Relaxed structures from a DFT study of interstitial H near the interface of SiO2 on Si0.75Ge0.25(110) strained to Si

They can include metastable forms and reference structures, such as a clean host or a free molecule. Learned potentials proposed many of the starting structures, and made any amorphous part.

A periodic cell (Ge48H13O146Si256, charge +1), relaxed in HSE06:
463
Lattice="10.8886 11.5491 0 -10.8886 11.5491 0 -0.1192 0.8476 31.2664" pbc="T T T"
Si 7.691 13.719 0.437
Si 1.521 4.095 0.536
Si 1.515 15.649 0.534
Si -2.909 6.086 0.608
Si -9.37 11.873 0.628
Si 1.485 11.871 0.616
Si -2.952 13.717 0.642
Si -2.917 17.626 0.633
Si 2.863 6.047 0.677
Si 1.461 7.905 0.659
Si -8.153 9.877 0.722
Si 2.719 9.884 0.714
Si 2.863 17.596 0.668
Si 1.461 19.455 0.658
Si -4.176 8.042 0.841
Si 6.709 8.025 0.85
Si -2.823 9.943 0.808
Si 8.075 9.925 0.799
Si 6.569 11.7 0.818
Si 2.9 13.748 0.754
Si -7.977 13.759 0.787
Si -4.202 15.687 0.845
Si -4.261 11.776 0.86
Si 6.637 15.75 0.855
H -1.892 2.116 1.355
Si 0.026 15.673 2.45
Si 0.091 4.196 2.491
Si -1.402 6.037 2.469
Si 0.003 11.858 2.506
Si -1.391 13.758 2.46
Si -1.392 17.573 2.466
Si 0.08 0.244 2.553
Ge 0.017 7.96 2.578
Si -1.351 9.932 2.618
Ge 0.017 19.503 2.577
Si -1.357 21.475 2.628
Si 4.028 6.043 2.714
Si -6.888 9.902 2.705
Si 3.975 9.897 2.703
Si 4.019 17.601 2.711
Si -1.142 2.218 2.822
Ge -5.484 7.986 2.8
Ge 5.392 7.995 2.801
Si -5.536 11.796 2.793
Si 5.326 11.795 2.774
Si -6.832 13.731 2.799
Si 4.027 13.724 2.779
Ge -5.477 15.676 2.822
Ge 5.38 15.665 2.84
Si 1.325 4.18 4.537
Si -2.683 6.055 4.502
Si 1.23 11.82 4.543
Si -2.723 13.746 4.467
Si 1.282 15.712 4.486
Si -2.682 17.592 4.495
Si 2.694 6.07 4.62
Si 1.298 7.945 4.62
Ge -2.698 9.911 4.604
Ge 2.64 9.906 4.649
Ge 8.187 9.896 4.612
Si -9.605 11.8 4.596
Si -4.098 11.844 4.622
Si 6.775 11.817 4.607
Ge 2.604 13.749 4.646
Si 8.123 13.744 4.554
Si 2.666 17.596 4.605
Si 1.299 19.493 4.62
Si 6.824 7.938 4.677
Si -4.06 7.953 4.68
Ge -8.212 9.879 4.66
Ge -8.257 13.751 4.661
Si -4.025 15.681 4.669
Si 6.852 15.703 4.675
Si -0.03 0.232 6.531
Ge -1.401 2.167 6.531
Ge -0.015 4.162 6.515
Si 4.097 6.05 6.519
Si -1.39 6.095 6.472
Si -0.038 11.793 6.512
Ge -1.422 13.718 6.481
Ge -0.019 15.7 6.494
Si -1.391 17.638 6.466
Si 4.079 17.597 6.505
Si -5.444 7.966 6.581
Si -0.024 7.983 6.557
Si 5.443 7.978 6.581
Si -6.785 9.895 6.584
Si -1.375 9.891 6.584
Si 4.084 9.897 6.569
Si -5.418 11.807 6.567
Si 5.456 11.807 6.558
Ge -6.796 13.759 6.606
Ge 4.075 13.758 6.587
Si -5.408 15.699 6.564
Si 5.465 15.698 6.567
Si -0.024 19.526 6.556
Si -1.375 21.434 6.59
Ge -2.762 6.064 8.43
Ge -2.761 17.614 8.425
Si 1.343 4.11 8.495
Ge 2.722 6.057 8.479
Si -4.135 8.008 8.532
Si 1.34 8 8.479
Si 6.753 8.01 8.532
Si -8.143 9.871 8.508
Si -2.739 9.899 8.499
Si 2.741 9.875 8.504
Si 8.148 9.899 8.504
Ge -9.534 11.815 8.488
Si -4.09 11.816 8.495
Ge 1.347 11.817 8.471
Si 6.792 11.813 8.487
Si -2.759 13.74 8.47
Si 8.119 13.739 8.494
Si -8.182 13.771 8.538
Si 2.702 13.771 8.53
Si -4.108 15.652 8.499
Si 1.336 15.657 8.478
Si 6.775 15.655 8.498
Ge 2.717 17.602 8.474
Si 1.34 19.549 8.479
Si -1.395 2.188 10.406
Si -0.008 4.085 10.417
Ge -1.337 6.064 10.402
Si 4.082 6.089 10.434
Si 0.022 8.024 10.432
Si -1.373 9.902 10.413
Ge -5.481 11.814 10.446
Si -0.034 11.821 10.436
Ge 5.403 11.814 10.442
Si -1.396 13.738 10.392
Si -0.008 15.634 10.406
Ge -1.338 17.613 10.398
Si 4.079 17.638 10.429
Si 0.021 19.573 10.432
Si -1.373 21.451 10.417
Si -0.033 23.369 10.446
Si -5.456 7.987 10.481
Si 5.432 7.989 10.482
Si -6.85 9.861 10.474
Si 4.035 9.86 10.47
Si -6.875 13.751 10.47
Si 4.011 13.751 10.463
Ge -5.47 15.674 10.46
Ge 5.415 15.674 10.46
Si -2.753 13.743 12.316
Si 8.133 13.743 12.325
Si 1.322 15.651 12.346
Ge 2.676 17.617 12.35
Si 1.324 4.102 12.354
Ge -2.751 6.055 12.384
Ge 2.678 6.068 12.354
Si -4.142 7.994 12.434
Si 1.311 8.024 12.405
Si 6.746 7.994 12.435
Si -8.179 9.901 12.417
Ge -2.724 9.901 12.385
Si 2.709 9.902 12.416
Ge 8.163 9.902 12.388
Si -9.54 11.805 12.36
Si -4.11 11.838 12.4
Si 1.347 11.805 12.353
Si 6.777 11.837 12.399
Si -8.209 13.736 12.394
Si 2.678 13.736 12.389
Si -4.102 15.644 12.411
Si 6.785 15.644 12.41
Ge -2.751 17.605 12.382
Si 1.31 19.573 12.405
Ge -1.363 13.767 14.244
Ge -1.363 2.218 14.251
Si 0.012 4.155 14.295
Si -1.353 6.066 14.304
Ge 4.104 6.068 14.33
Si -5.468 11.827 14.318
Ge 0.019 11.781 14.341
Si 5.419 11.827 14.317
Si -6.829 13.721 14.297
Si 4.057 13.721 14.293
Si -5.463 15.621 14.323
Si 5.423 15.621 14.32
Si 0.011 15.704 14.289
Si -1.354 17.615 14.303
Ge 4.103 17.617 14.327
Si -0.026 19.531 14.35
Ge 0.019 23.33 14.346
Si -5.46 8.037 14.39
Si -0.024 7.981 14.35
Si 5.428 8.037 14.392
Si -6.853 9.921 14.383
Si -1.4 9.864 14.372
Si 4.034 9.921 14.384
Si -1.401 21.413 14.376
Si 1.463 4.101 16.148
Si 1.461 15.649 16.142
Ge -2.81 6.057 16.189
Si -4.128 11.827 16.244
Si 6.758 11.827 16.245
Si 2.779 13.719 16.247
Si 6.744 15.639 16.247
Ge -2.81 17.607 16.189
Si 2.73 6.037 16.264
Si -2.81 9.909 16.254
Si 8.077 9.909 16.258
Si -9.528 11.851 16.329
Si 1.358 11.851 16.326
Si -8.107 13.72 16.251
Ge -2.684 13.744 16.263
Ge 8.203 13.744 16.268
Si -4.144 15.64 16.251
Si 2.727 17.587 16.259
Si -4.196 8.02 16.383
Ge 1.305 7.973 16.361
Si 6.691 8.021 16.387
Si -8.179 9.925 16.364
Si 2.709 9.926 16.367
Ge 1.303 19.523 16.36
Si -1.369 5.939 18.047
Si -1.368 17.49 18.044
Si 0.195 4.199 18.066
Si 0.194 15.749 18.06
Si -1.214 2.331 18.175
Si 4.042 5.984 18.199
Si -0.232 7.977 18.245
Si -1.479 9.976 18.164
Si -5.434 11.797 18.197
Si -0.03 11.816 18.25
Si 5.452 11.797 18.199
Si -6.768 13.729 18.196
Si 4.118 13.729 18.193
Si -1.214 13.88 18.171
Si -5.439 15.654 18.217
Si 5.446 15.654 18.21
Si 4.04 17.534 18.192
Si -0.232 19.528 18.246
Si -1.48 21.528 18.168
Si -0.029 23.365 18.251
Si -5.606 7.947 18.356
Si 5.281 7.948 18.363
Si -6.887 9.977 18.363
Si 3.999 9.979 18.369
O -2.284 5.497 19.348
O -2.284 17.048 19.345
H -7.69 13.718 19.369
H 3.195 13.722 19.365
O -2.243 14.303 19.385
O 8.645 14.302 19.39
O 1.049 4.344 19.482
O -4.457 11.734 19.519
O 6.429 11.733 19.522
O 1.05 15.894 19.475
O 3.118 5.967 19.556
O -2.361 10.121 19.552
O 8.531 10.129 19.558
O -10.03 11.589 19.615
O 0.856 11.592 19.616
O -4.492 15.647 19.571
O 6.393 15.646 19.562
O 3.118 17.518 19.551
O -7.76 10.282 19.737
O 3.127 10.291 19.744
O -4.803 7.686 19.789
O 6.086 7.689 19.795
Si -2.924 4.125 19.923
Si -2.918 15.675 19.925
Si 1.918 5.34 20.424
Si 1.92 16.887 20.418
Si 0.289 7.931 20.522
Si -3.467 10.87 20.453
Si 7.421 10.873 20.459
Si 0.29 19.478 20.522
Si -9.109 10.655 20.566
Si 1.775 10.66 20.57
O 1.028 6.559 20.992
O 1.088 9.262 20.983
O 1.03 18.106 20.99
O 1.089 20.809 20.984
H -1.025 7.964 21.187
H -1.024 19.509 21.189
Si -4.782 8.202 21.315
Si 6.108 8.202 21.322
O -4.244 9.725 21.288
O 6.649 9.725 21.295
O -2.649 4.135 21.487
O -2.814 11.902 21.507
O 8.066 11.91 21.514
O -2.627 15.684 21.486
O 2.5 4.522 21.675
O 2.504 16.064 21.665
O -8.915 11.469 21.936
O 1.959 11.472 21.944
O -6.255 8.225 21.999
O 4.632 8.229 22.002
O -3.897 7.229 22.28
O -3.9 18.777 22.29
O -7.797 13.661 22.576
O 3.085 13.657 22.585
O -5.938 15.53 22.577
O 4.948 15.526 22.581
Si -7.532 15.244 22.736
Si 3.353 15.241 22.734
Si -2.177 4.604 22.934
Si -2.17 16.152 22.939
O -1.71 6.161 23.001
Si -3.191 12.385 23.002
Si 7.695 12.387 23.012
O -4.281 13.565 23.009
O 6.603 13.564 23.033
O -1.711 17.711 23.012
Si -8.806 12.535 23.14
Si 2.076 12.533 23.152
O -0.935 3.718 23.428
O -0.931 15.266 23.444
Si -2.784 7.285 23.47
Si -2.79 18.827 23.484
O 0.702 1.692 23.606
Si -6.434 8.348 23.603
Si 4.449 8.347 23.606
O -2.463 8.876 23.646
O 0.701 13.239 23.635
Si -4.806 14.964 23.6
Si 6.078 14.97 23.611
O -2.467 20.418 23.66
O -3.526 4.383 23.825
O -3.872 11.166 23.778
O 7.021 11.163 23.786
O -1.858 12.822 23.772
O 9.031 12.825 23.779
O -3.525 15.929 23.818
O -7.662 9.305 23.975
O 3.215 9.296 23.979
Si -0.677 2.295 24.155
O 4.107 6.88 24.219
O -5.053 8.916 24.241
O 5.827 8.922 24.247
Si -0.684 13.841 24.172
O 4.109 18.433 24.22
O 2.939 4.057 24.268
O 2.929 15.613 24.262
Si -3.652 9.715 24.4
Si 7.233 9.712 24.408
O -8.213 11.793 24.455
O 2.679 11.785 24.461
H 0.385 9.206 24.816
O 0.796 10.069 24.838
H 0.398 20.747 24.759
O 0.796 21.615 24.811
O -3.048 6.868 25.035
Si -8.499 10.28 24.957
Si 2.392 10.274 24.968
O -5.548 14.817 25.042
O -3.061 18.407 25.047
O 5.332 14.838 25.054
Si -6.989 15.354 25.554
Si 3.881 15.361 25.553
Si 3.595 18.261 25.748
O -0.742 2.558 25.763
Si 3.613 6.701 25.752
O -0.776 14.095 25.779
O 1.994 18.523 25.85
O 2.009 6.942 25.878
O -3.287 9.928 25.959
O 7.593 9.926 25.968
O -0.589 7.188 26.127
O -0.604 18.708 26.136
O -1.789 4.912 26.314
O 4.019 5.238 26.304
Si -2.064 6.503 26.267
O -1.83 16.44 26.332
O 3.983 16.794 26.307
Si -2.084 18.034 26.283
O -8.027 10.038 26.494
O 2.879 10.029 26.5
H -4.187 12.267 26.495
H 6.664 12.26 26.47
O 3.239 14.245 26.514
O -7.633 14.252 26.528
O 4.37 7.846 26.589
O -6.538 7.851 26.596
Si -1.42 3.462 26.915
Si 0.805 7.045 26.943
Si -1.432 15.001 26.946
Si 0.802 18.597 26.933
Si -4.111 10.891 26.982
Si 6.771 10.896 26.984
O -5.581 10.287 27.155
O 5.316 10.275 27.201
Si -6.821 9.294 27.27
Si 4.077 9.277 27.282
O 8.093 14.382 27.522
O -2.748 7.045 27.624
O -2.758 14.363 27.634
O -2.757 18.591 27.639
O -9.508 12.869 27.82
O 1.328 12.868 27.782
O 0.833 5.779 27.92
O 1.019 8.314 27.904
Si 2.609 13.831 27.925
O 0.892 17.327 27.899
O 1.005 19.866 27.899
Si -8.241 13.853 27.953
O -0.45 3.596 28.21
O -0.418 15.162 28.2
O -3.415 10.85 28.441
O 7.492 10.906 28.432
O -1.04 12.023 28.563
O 9.875 12.049 28.572
O 2.148 3.648 28.712
O -1.203 9.423 28.73
O 2.161 15.176 28.711
O -1.201 20.995 28.724
Si 0.76 4.466 28.828
O -3.644 4.967 28.831
O -7.028 8.933 28.841
O 3.864 8.893 28.846
O 3.673 13.006 28.831
Si 7.348 14.925 28.843
Si 0.79 16.025 28.818
O -7.147 13.073 28.856
O -3.503 16.512 28.946
Si -3.494 6.558 28.957
Si -10.342 12.133 28.982
Si 0.521 12.127 28.964
O 5.851 14.358 28.971
Si -3.425 14.916 29
Si -3.461 18.108 28.999
O -4.97 7.204 29.075
Si 0.361 9.191 29.068
O 1.106 10.626 29.137
Si -1.966 10.802 29.097
Si 8.937 10.83 29.091
O -4.946 14.404 29.095
O -4.966 18.7 29.094
Si 0.36 20.745 29.068
O 1.114 22.175 29.149
Si -6.131 8.031 29.843
Si 4.769 7.998 29.85
Si -6.083 13.638 29.927
Si 4.756 13.585 29.866
O 8.17 14.482 30.189
O -2.586 6.907 30.269
O -2.575 14.475 30.321
O -2.572 18.541 30.298
O 0.532 4.842 30.39
O -10.229 12.877 30.422
O 0.653 12.877 30.396
O 0.557 16.419 30.37
O 0.483 8.525 30.533
O 0.481 20.079 30.533
O 3.779 18.564 30.644
O 3.784 6.997 30.661
O -2.049 10.9 30.701
O 8.847 10.921 30.698
O 5.5 12.433 30.726
O -5.38 12.478 30.802
O -5.384 9.019 30.878
O 5.517 9.003 30.87
H 3.555 10.74 30.851
H -7.325 10.754 30.853
O -6.888 14.624 30.927
O 4.011 14.577 30.904
H -5.301 16.585 31.001
H 5.546 16.619 31.001

A periodic cell (Ge48H13O146Si256, net moment 1 μB), relaxed in HSE06:
463
Lattice="10.8886 11.5491 0 -10.8886 11.5491 0 -0.1192 0.8476 31.2664" pbc="T T T"
Si 8.073 13.689 0.333
Si 1.469 4.088 0.544
Si 1.516 15.654 0.54
H -1.34 2.179 0.596
Si -2.902 6.069 0.599
Si -9.42 11.881 0.645
Si 1.505 11.88 0.614
Si -2.958 13.71 0.646
Si -2.922 17.625 0.639
Si 2.842 6.032 0.68
Si 1.479 7.918 0.672
Si -8.177 9.894 0.735
Si 2.749 9.898 0.715
Si 2.916 13.765 0.749
Si 2.881 17.591 0.672
Si 1.474 19.45 0.664
Si -4.172 8.024 0.839
Si -2.83 9.935 0.808
Si 8.072 9.921 0.798
Si 6.72 11.813 0.79
Si -8.011 13.761 0.785
Si 6.824 15.625 0.838
Si 6.705 8.026 0.856
Si -4.271 11.77 0.857
Si -4.204 15.683 0.851
Si 0.025 4.145 2.501
Si -1.389 6.043 2.46
Si 0.014 11.861 2.501
Si -1.385 13.757 2.457
Si 0.026 15.676 2.451
Si -1.39 17.575 2.467
Si 0.005 0.3 2.56
Ge 0.025 7.966 2.584
Si -1.345 9.937 2.613
Ge 0.018 19.505 2.576
Si -1.356 21.476 2.625
Si 4.018 6.041 2.714
Si -6.895 9.898 2.708
Si 4.029 9.933 2.688
Si 5.409 11.823 2.725
Si 4.075 17.563 2.692
Si -1.312 2.22 2.797
Ge -5.482 7.985 2.798
Ge 5.389 7.99 2.805
Si -5.547 11.797 2.789
Si -6.85 13.729 2.792
Si 4.073 13.727 2.76
Ge 5.474 15.637 2.782
Ge -5.488 15.671 2.822
Si 1.299 4.176 4.517
Si -2.678 6.053 4.494
Si 1.249 11.826 4.534
Si -2.724 13.746 4.461
Si 1.299 15.708 4.478
Si -2.684 17.593 4.494
Si 2.682 6.059 4.62
Si 1.32 7.96 4.614
Ge -2.698 9.913 4.598
Ge 2.672 9.921 4.63
Ge 8.187 9.904 4.61
Si -9.636 11.806 4.573
Si -4.102 11.845 4.615
Si 6.785 11.836 4.618
Si 8.146 13.747 4.639
Ge 2.635 13.75 4.624
Si 2.697 17.584 4.582
Si 1.319 19.48 4.606
Si 6.827 7.943 4.678
Si -4.054 7.95 4.677
Ge -8.226 9.891 4.658
Ge -8.278 13.75 4.654
Si -4.028 15.68 4.665
Si 6.862 15.693 4.685
Si -0.029 0.236 6.534
Ge -0.014 4.157 6.516
Si 4.094 6.049 6.513
Si -1.38 6.098 6.463
Si -0.014 7.989 6.548
Si -0.027 11.796 6.501
Ge -1.416 13.718 6.473
Ge -0.009 15.699 6.484
Si -1.384 17.635 6.46
Si 4.083 17.597 6.503
Si -0.014 19.521 6.544
Ge -1.402 2.167 6.596
Si -5.443 7.97 6.575
Si 5.443 7.976 6.579
Si -6.789 9.896 6.577
Si -1.368 9.895 6.576
Si 4.089 9.9 6.571
Si -5.422 11.809 6.561
Si 5.461 11.804 6.56
Ge -6.807 13.758 6.594
Ge 4.084 13.759 6.583
Si -5.412 15.696 6.559
Si 5.469 15.704 6.566
Si -1.368 21.431 6.584
Ge -2.756 6.067 8.421
Ge -2.758 17.613 8.418
Si 1.344 4.112 8.494
Ge 2.724 6.057 8.478
Si -4.132 8.01 8.526
Si 1.341 8.001 8.477
Si 6.756 8.009 8.529
Si -8.14 9.87 8.507
Si -2.736 9.901 8.492
Si 2.742 9.875 8.502
Si 8.154 9.897 8.499
Ge -9.532 11.812 8.487
Si -4.089 11.818 8.487
Ge 1.35 11.819 8.466
Si 6.797 11.813 8.491
Si -2.756 13.74 8.463
Si 8.123 13.74 8.541
Si -8.182 13.772 8.535
Si 2.707 13.772 8.523
Si -4.107 15.652 8.492
Si 1.339 15.657 8.475
Si 6.78 15.657 8.499
Ge 2.717 17.604 8.47
Si 1.34 19.549 8.475
Si -1.393 2.189 10.439
Si -0.006 4.086 10.419
Ge -1.337 6.064 10.398
Si 4.084 6.09 10.432
Si 0.022 8.024 10.429
Si -1.372 9.903 10.408
Ge -5.48 11.815 10.44
Si -0.032 11.821 10.431
Ge 5.406 11.812 10.442
Si -1.395 13.738 10.388
Si -0.007 15.634 10.403
Ge -1.338 17.613 10.394
Si 4.079 17.64 10.426
Si 0.021 19.574 10.429
Si -1.373 21.452 10.416
Si -0.031 23.369 10.448
Si -5.453 7.987 10.477
Si 5.435 7.989 10.48
Si -6.847 9.86 10.472
Si 4.037 9.86 10.47
Si -6.874 13.752 10.465
Si 4.014 13.752 10.458
Ge -5.468 15.675 10.456
Ge 5.417 15.678 10.457
Si 1.348 11.805 12.349
Si -2.753 13.744 12.312
Si 8.132 13.743 12.348
Si 1.322 15.651 12.344
Ge 2.676 17.619 12.347
Si 1.325 4.103 12.355
Ge -2.75 6.055 12.381
Ge 2.68 6.069 12.352
Si -4.141 7.994 12.432
Si 1.311 8.024 12.403
Si 6.747 7.995 12.436
Si -8.177 9.901 12.416
Ge -2.724 9.902 12.381
Si 2.71 9.901 12.415
Ge 8.164 9.903 12.388
Si -9.538 11.805 12.361
Si -4.11 11.838 12.396
Si 6.776 11.837 12.402
Si -8.207 13.737 12.392
Si 2.68 13.736 12.384
Si -4.102 15.644 12.408
Si 6.783 15.646 12.409
Ge -2.75 17.605 12.38
Si 1.309 19.574 12.403
Ge -1.363 13.768 14.242
Ge -1.364 2.218 14.269
Si 0.013 4.156 14.297
Si -1.353 6.066 14.302
Ge 4.104 6.069 14.33
Si -0.024 7.982 14.347
Si -5.467 11.828 14.314
Ge 0.019 11.781 14.337
Si 5.418 11.826 14.32
Si -6.829 13.722 14.296
Si 4.056 13.72 14.291
Si -5.462 15.622 14.321
Si 5.421 15.622 14.317
Si 0.012 15.705 14.288
Si -1.354 17.616 14.302
Ge 4.1 17.618 14.327
Si -0.026 19.532 14.348
Ge 0.019 23.33 14.347
Si -5.46 8.037 14.388
Si 5.429 8.037 14.393
Si -6.853 9.922 14.382
Si -1.401 9.864 14.369
Si 4.033 9.921 14.385
Si -1.402 21.414 14.376
Si 1.462 4.102 16.15
Si 1.458 15.65 16.144
Ge -2.81 6.057 16.187
Si -4.128 11.828 16.24
Si 6.756 11.826 16.249
Si -8.109 13.721 16.25
Si 2.776 13.719 16.244
Si 6.742 15.64 16.242
Ge -2.808 17.608 16.191
Si 2.73 6.038 16.264
Si -2.81 9.909 16.252
Si 8.077 9.909 16.26
Si -9.53 11.852 16.33
Si 1.355 11.85 16.324
Ge -2.682 13.746 16.262
Ge 8.2 13.743 16.283
Si -4.143 15.64 16.25
Si 2.724 17.588 16.26
Si -4.197 8.02 16.381
Ge 1.303 7.973 16.359
Si 6.691 8.021 16.39
Si -8.179 9.926 16.362
Si 2.708 9.926 16.368
Ge 1.301 19.525 16.36
Si -1.371 5.939 18.044
Si -1.367 17.489 18.049
Si 0.193 4.199 18.066
Si 0.197 15.748 18.067
Si -1.217 2.332 18.187
Si 4.04 5.984 18.199
Si -0.234 7.978 18.243
Si -1.482 9.977 18.164
Si -5.434 11.799 18.192
Si -0.033 11.817 18.248
Si 5.449 11.795 18.202
Si -6.768 13.731 18.193
Si 4.115 13.728 18.189
Si -1.215 13.881 18.172
Si -5.439 15.655 18.215
Si 5.442 15.653 18.198
Si 4.036 17.532 18.192
Si -0.232 19.529 18.249
Si -1.483 21.528 18.172
Si -0.032 23.365 18.253
Si -5.61 7.945 18.352
Si 5.28 7.947 18.365
Si -6.886 9.978 18.358
Si 3.995 9.978 18.371
O -2.288 5.5 19.346
H -7.688 13.72 19.369
H 3.194 13.726 19.363
O -2.244 14.303 19.388
O 8.655 14.308 19.412
O -2.283 17.048 19.35
O 1.046 4.346 19.483
O -4.456 11.739 19.514
O 6.424 11.732 19.527
O 6.39 15.641 19.549
O 1.053 15.891 19.483
O 3.118 5.965 19.558
O -2.364 10.121 19.553
O 8.525 10.128 19.561
O -10.029 11.588 19.616
O 0.856 11.594 19.614
O -4.493 15.647 19.57
O 3.125 17.508 19.558
O -7.759 10.281 19.734
O 3.124 10.289 19.747
O -4.811 7.685 19.787
O 6.081 7.687 19.8
Si -2.932 4.131 19.924
Si -2.92 15.675 19.927
Si 1.916 5.34 20.424
Si 1.925 16.883 20.427
Si 0.283 7.931 20.519
Si -3.472 10.871 20.451
Si 7.415 10.871 20.463
Si 0.293 19.476 20.525
Si -9.106 10.655 20.564
Si 1.77 10.66 20.571
O 1.027 6.561 20.99
O 1.078 9.263 20.979
O 1.037 18.106 20.992
O 1.092 20.809 20.983
H -1.033 7.96 21.181
H -1.019 19.506 21.194
Si -4.792 8.203 21.312
Si 6.102 8.199 21.328
O -4.259 9.729 21.279
O 6.643 9.722 21.298
O -2.69 4.16 21.492
O -2.821 11.901 21.508
O 8.062 11.906 21.518
O -2.635 15.684 21.49
O 2.495 4.521 21.676
O 2.505 16.064 21.68
O -8.908 11.47 21.931
O 1.949 11.47 21.945
O -6.263 8.222 22
O 4.627 8.224 22.008
O -3.9 7.234 22.272
O -3.904 18.774 22.293
O -7.79 13.661 22.574
O 3.076 13.652 22.589
O -5.942 15.54 22.58
O 4.947 15.518 22.594
Si -7.535 15.246 22.737
Si 3.352 15.234 22.749
Si -2.189 4.612 22.934
Si -2.177 16.15 22.944
O -1.716 6.168 23
Si -3.202 12.387 23.001
Si 7.699 12.384 23.018
O -4.288 13.57 23.003
O 6.61 13.565 23.042
O -1.715 17.708 23.014
Si -8.802 12.537 23.135
Si 2.066 12.529 23.157
O -0.94 3.714 23.39
O -0.939 15.262 23.447
Si -2.786 7.3 23.46
Si -2.793 18.825 23.488
O 0.707 1.699 23.592
Si -6.441 8.343 23.605
Si 4.444 8.344 23.613
O -2.472 8.894 23.621
O 0.69 13.235 23.638
Si -4.815 14.966 23.603
Si 6.081 14.966 23.625
O -2.471 20.416 23.66
O -3.525 4.384 23.841
O -3.893 11.171 23.774
O 7.024 11.162 23.795
O -1.87 12.821 23.776
O 9.041 12.819 23.774
O -3.532 15.928 23.824
O -7.669 9.3 23.976
O 3.214 9.297 23.984
Si -0.673 2.304 24.139
O 4.099 6.878 24.225
O -5.06 8.916 24.237
O 5.825 8.918 24.246
Si -0.695 13.838 24.179
O 4.105 18.427 24.221
O 2.93 4.055 24.267
O 2.93 15.594 24.279
Si -3.661 9.72 24.392
Si 7.23 9.708 24.414
O -8.214 11.792 24.45
O 2.664 11.779 24.464
O 0.789 10.06 24.84
H 0.385 20.757 24.814
O 0.794 21.622 24.812
H 0.364 9.206 24.917
O -3.049 6.901 25.027
Si -8.501 10.281 24.959
Si 2.383 10.268 24.977
O -5.56 14.809 25.041
O -3.063 18.405 25.049
O 5.335 14.827 25.064
Si -7.001 15.347 25.557
Si 3.884 15.345 25.573
O -0.736 2.59 25.739
Si 3.589 18.25 25.749
Si 3.607 6.696 25.76
O -0.789 14.094 25.783
O 1.985 18.498 25.843
O 2.005 6.934 25.891
O -3.285 9.931 25.947
O 7.593 9.911 25.973
O -0.585 7.252 26.118
O -0.61 18.713 26.142
O -1.745 4.965 26.273
O 4.015 5.231 26.305
Si -2.055 6.547 26.257
O -1.832 16.441 26.337
O 3.986 16.787 26.311
Si -2.089 18.034 26.291
O -8.024 10.042 26.493
O 2.87 10.019 26.507
H 6.696 12.245 26.515
H -4.192 12.26 26.5
O -7.653 14.248 26.525
O 3.253 14.225 26.534
O -6.553 7.846 26.595
O 4.366 7.841 26.594
Si -1.454 3.494 26.872
Si 0.8 18.587 26.934
Si 0.795 7.05 26.951
Si -4.11 10.883 26.982
Si 6.778 10.871 27.006
Si -1.443 14.999 26.955
O -5.577 10.273 27.15
O 5.309 10.27 27.191
Si -6.824 9.289 27.274
Si 4.072 9.271 27.29
O 8.003 14.447 27.358
O -2.742 7.08 27.612
O -2.774 14.361 27.633
O -2.77 18.59 27.642
O -9.531 12.856 27.812
O 1.322 12.866 27.78
O 0.773 5.768 27.903
O 1.034 8.302 27.929
Si 2.609 13.818 27.945
Si -8.273 13.851 27.949
O 0.87 17.318 27.9
O 1.031 19.857 27.892
O -0.517 3.593 28.199
O -0.432 15.155 28.211
O -3.408 10.838 28.436
O 7.49 10.832 28.455
O -1.039 12.02 28.567
O 9.86 12.012 28.568
O 2.093 3.645 28.69
O -1.192 9.421 28.732
Si 7.237 14.941 28.698
O 2.15 15.175 28.704
O -1.181 20.959 28.713
Si 0.702 4.457 28.819
O -3.653 4.989 28.762
O -7.032 8.936 28.844
O 5.704 14.456 28.784
Si 0.78 16.018 28.824
Si -3.495 6.571 28.939
O 3.861 8.888 28.852
O 3.64 12.991 28.887
O -7.169 13.084 28.853
O -3.508 16.51 28.943
Si -10.357 12.118 28.981
Si 0.522 12.126 28.968
Si -3.443 14.914 29.002
Si -3.47 18.105 29.005
O -4.968 7.225 29.059
Si 0.37 9.191 29.081
O 1.114 10.627 29.134
Si -1.962 10.796 29.1
Si 8.943 10.783 29.101
O -4.968 14.413 29.092
O -4.977 18.692 29.1
Si 0.38 20.728 29.067
O 1.118 22.166 29.146
Si -6.131 8.031 29.845
Si 4.765 13.662 29.836
Si 4.756 7.985 29.861
Si -6.106 13.647 29.928
O 8.023 14.35 29.963
O -2.587 6.912 30.251
O -2.593 14.467 30.319
O -2.58 18.537 30.301
O 0.498 4.84 30.38
O -10.243 12.868 30.415
O 0.656 12.877 30.398
O 0.554 16.417 30.375
O 0.511 20.058 30.528
O 0.488 8.543 30.552
O 3.785 18.552 30.636
O 3.763 6.981 30.659
O -2.054 10.898 30.701
O 8.876 10.851 30.706
O 5.625 12.603 30.7
H 3.582 10.77 30.847
O -5.393 12.489 30.799
O -5.392 9.018 30.885
O 5.501 8.987 30.883
H -7.351 10.785 30.863
O -6.919 14.629 30.922
O 4 14.638 30.876
H 5.714 16.501 30.995
H -5.3 16.576 31.004
